CaTl2Bi2 (P63/mmc)

This crystal was modelled from CaIn2Bi2 (P63/mmc; itself a constructed crystal) by replacing In by Tl.

r2SCAN: meta-GGA DFT (our DFT code), gave the structure
HSE06: hybrid DFT (our DFT code), relaxed for itself
PBEsol: plane-wave DFT (our DFT code), relaxed for itself
MACE-MPA-0: machine-learned potential, relaxed for itself

Computing times, on virtual CPUs of a shared AMD EPYC server
Method | k-points | One run
r2SCAN (our DFT code) | 8×8×2 | 52 s on 1 CPU
r2SCAN (VASP) | 8×8×2 | not given
PBEsol (our DFT code) | 8×8×2 | 32 s on 1 CPU
r2SCAN+rVV10 (VASP) | 8×8×2 | not given
HSE12 (VASP) | 4×4×1 | not given
HSE06 (our DFT code) | 8×8×2 | 58 s on 8 CPUs
MACE-MPA-0 | n/a | under 1 s on 1 CPU
One run is the wall time to compute the 10-atom cell from scratch, at fixed geometry with those k-points, plus any analysis of its bands, orbitals and charges, which differs between methods.

HSE06 tends to make a metal's bands too wide and its moments too large, so a GGA is often nearer to measurement. The density of states is a broadened average over interpolated bands, and can be 20% or more from the value at the Fermi level itself.

The crystal is hexagonal (P63/mmc). Its primitive cell in POSCAR format:
CaTl2Bi2
1.0
4.7424 0 0
-2.3712 4.107 0
0 0 18.7592
Ca Tl Bi
2 4 4
Direct
0 0 0
0 0 0.5
0.3333 0.6667 0.171
0.6667 0.3333 0.829
0.6667 0.3333 0.671
0.3333 0.6667 0.329
0.3333 0.6667 0.5982
0.6667 0.3333 0.4018
0.6667 0.3333 0.0982
0.3333 0.6667 0.9018

Property | r2SCAN | HSE06 | PBEsol | MACE-MPA-0
Formation energy (eV/atom) | −0.268 | −0.239 | −0.185 | −0.201
Volume per atom (Å³) | 36.54 | 36.40 | 35.47 | 37.88
Bulk modulus (GPa) | 29 | 29 | 30 | 20
Density of states at E_F (states/eV per atom) | 0.23 | 0.18 | 0.28 | n/a
Shear modulus (GPa) | 12 | 13 | 10 | 6
Debye temperature from elasticity (K) | 122 | 130 | 111 | 90
Highest phonon at Γ (cm⁻¹) | n/a | 149 | 144 | 132

It has no band gap in r2SCAN. It has none in HSE06 either.

At 0 K, PBEsol finds no imaginary vibration at the zone centre, though MACE-MPA-0 finds a vibration that is very soft or unstable.